Relaxed surfaces of SrRhSi3 (I4mm)

Miller indices refer to the conventional cell with roughly a = 4.3 Å, c = 10.0 Å. A slab's termination, or an adsorbate's site, needn't be the most stable one. Unless it was free, the lattice is the bulk crystal's, which may come from another functional.

A (100) slab (6 Rh, 18 Si and 6 Sr atoms), relaxed in r2SCAN:
30
Lattice="4.2564 0 0 0 9.9943 0 0 0 26.0409" pbc="T T F"
Sr 0 0.076 7.641
Si 2.128 2.659 7.76
Si 0 4.04 7.835
Rh 0 6.474 7.783
Si 2.128 7.537 7.85
Rh 2.128 1.492 9.832
Si 0 7.572 9.827
Si 2.128 9.033 9.841
Si 0 2.607 9.908
Sr 2.128 5.06 9.891
Si 2.128 2.615 11.937
Sr 0 0.019 11.958
Si 0 4.111 11.961
Rh 0 6.531 11.984
Si 2.128 7.595 12.013
Si 0 2.598 14.028
Rh 2.128 1.534 14.057
Sr 2.128 5.016 14.083
Si 0 7.612 14.104
Si 2.128 9.108 14.08
Sr 0 0.063 16.15
Si 2.128 7.604 16.133
Si 2.128 2.575 16.214
Si 0 4.036 16.2
Rh 0 6.489 16.209
Si 0 2.54 18.191
Si 2.128 9.037 18.205
Rh 2.128 1.477 18.258
Si 0 7.656 18.281
Sr 2.128 5.073 18.4

A (101) slab (8 Rh, 24 Si and 8 Sr atoms), relaxed in r2SCAN with the first 18 atoms held:
40
Lattice="5.8335 0 0 -2.7279 7.926 0 0 0 31.0641" pbc="T T F"
Si 1.446 1.719 12.618
Si 2.999 5.682 12.618
Si 3.49 3.204 13.198
Si -0.791 7.167 13.198
Rh -0.256 2.386 14.153
Rh 1.296 6.349 14.153
Si 5.727 0.042 14.576
Si 1.446 4.005 14.576
Sr 2.759 1.205 15.532
Sr -1.521 5.168 15.532
Si -0.106 2.327 16.534
Si 1.446 6.29 16.534
Si 1.937 3.812 17.114
Si -2.344 7.775 17.114
Rh 4.024 2.995 18.069
Rh -0.256 6.958 18.069
Si 4.174 0.65 18.492
Si -0.106 4.613 18.492
Sr -2.63 7.886 7.828
Si 3.005 1.117 8.726
Si -1.265 5.063 8.794
Si -0.827 2.654 9.361
Si 0.67 6.555 9.391
Rh 1.276 1.786 10.222
Rh 2.817 5.75 10.236
Si 2.967 3.405 10.657
Si -1.302 7.367 10.722
Sr 4.303 0.611 11.668
Sr 0.031 4.549 11.687
Sr 1.205 1.821 19.418
Sr 2.746 5.775 19.44
Si -0.077 6.908 20.442
Si 4.203 2.905 20.466
Si 4.761 0.498 21.087
Si 0.37 4.346 21.083
Rh 2.488 3.581 21.915
Rh -1.734 7.559 21.952
Si 2.734 1.25 22.213
Si -1.632 5.191 22.235
Sr 1.279 6.356 23.279

A (103) slab (6 Rh, 18 Si and 6 Sr atoms), relaxed in r2SCAN with the first 10 atoms held:
30
Lattice="4.2564 0 0 -2.1282 8.1077 0 0 0 29.8288" pbc="T T F"
Si 0 3.004 12.947
Rh 0 0.661 13.407
Sr 0 6.183 13.556
Si 2.128 3.915 14.112
Si 2.128 1.328 14.259
Si 2.128 7.759 15.57
Rh 2.128 5.417 16.03
Sr 0 2.831 16.179
Si 2.128 0.563 16.735
Si 0 6.084 16.882
Si 2.126 1.443 7.699
Sr 2.128 4.659 8.22
Rh 0 7.292 8.303
Si -0.001 2.311 8.924
Si 2.128 7.922 9.059
Si -0.001 6.311 10.395
Rh 0 3.97 10.729
Sr 2.128 1.386 11.015
Si 2.128 7.252 11.51
Si 2.128 4.655 11.612
Si 2.127 4.443 18.218
Rh 2.127 2.087 18.624
Sr 2.128 7.602 18.765
Si -0.002 5.32 19.38
Si -0.002 2.751 19.456
Si 2.127 1.043 20.792
Rh -0.002 6.828 21.202
Sr 2.127 4.238 21.56
Si -0.003 1.852 21.872
Si 2.126 7.577 21.922

A (112) slab (6 Rh, 18 Si and 6 Sr atoms), relaxed in r2SCAN with the first 10 atoms held:
30
Lattice="5.8335 0 0 0 6.0194 0 0 0 29.5481" pbc="T T F"
Si 0.384 0 12.856
Si 4.174 1.505 13.382
Sr 1.207 3.01 13.352
Si 4.174 4.515 13.382
Rh 2.471 0 14.113
Si 4.665 3.01 15.435
Sr 5.487 0 15.93
Si 2.622 1.505 15.961
Si 2.622 4.515 15.961
Rh 0.919 3.01 16.692
Si 3.365 0 7.9
Sr 4.358 3.01 8.016
Si 1.466 1.499 8.333
Si 1.466 4.52 8.333
Rh 5.533 0 8.907
Si 2.038 3.01 10.244
Si 5.731 1.496 10.761
Si 5.731 4.523 10.761
Sr 2.757 0 10.894
Rh 4.067 3.01 11.516
Si 3.122 0 18.063
Sr 3.907 3.01 18.443
Si 1.1 1.515 18.555
Si 1.1 4.504 18.555
Rh 5.222 0 19.303
Si 1.655 3.01 20.635
Si 5.461 1.705 20.901
Si 5.461 4.315 20.901
Sr 2.506 0 21.197
Rh 3.724 3.01 21.673
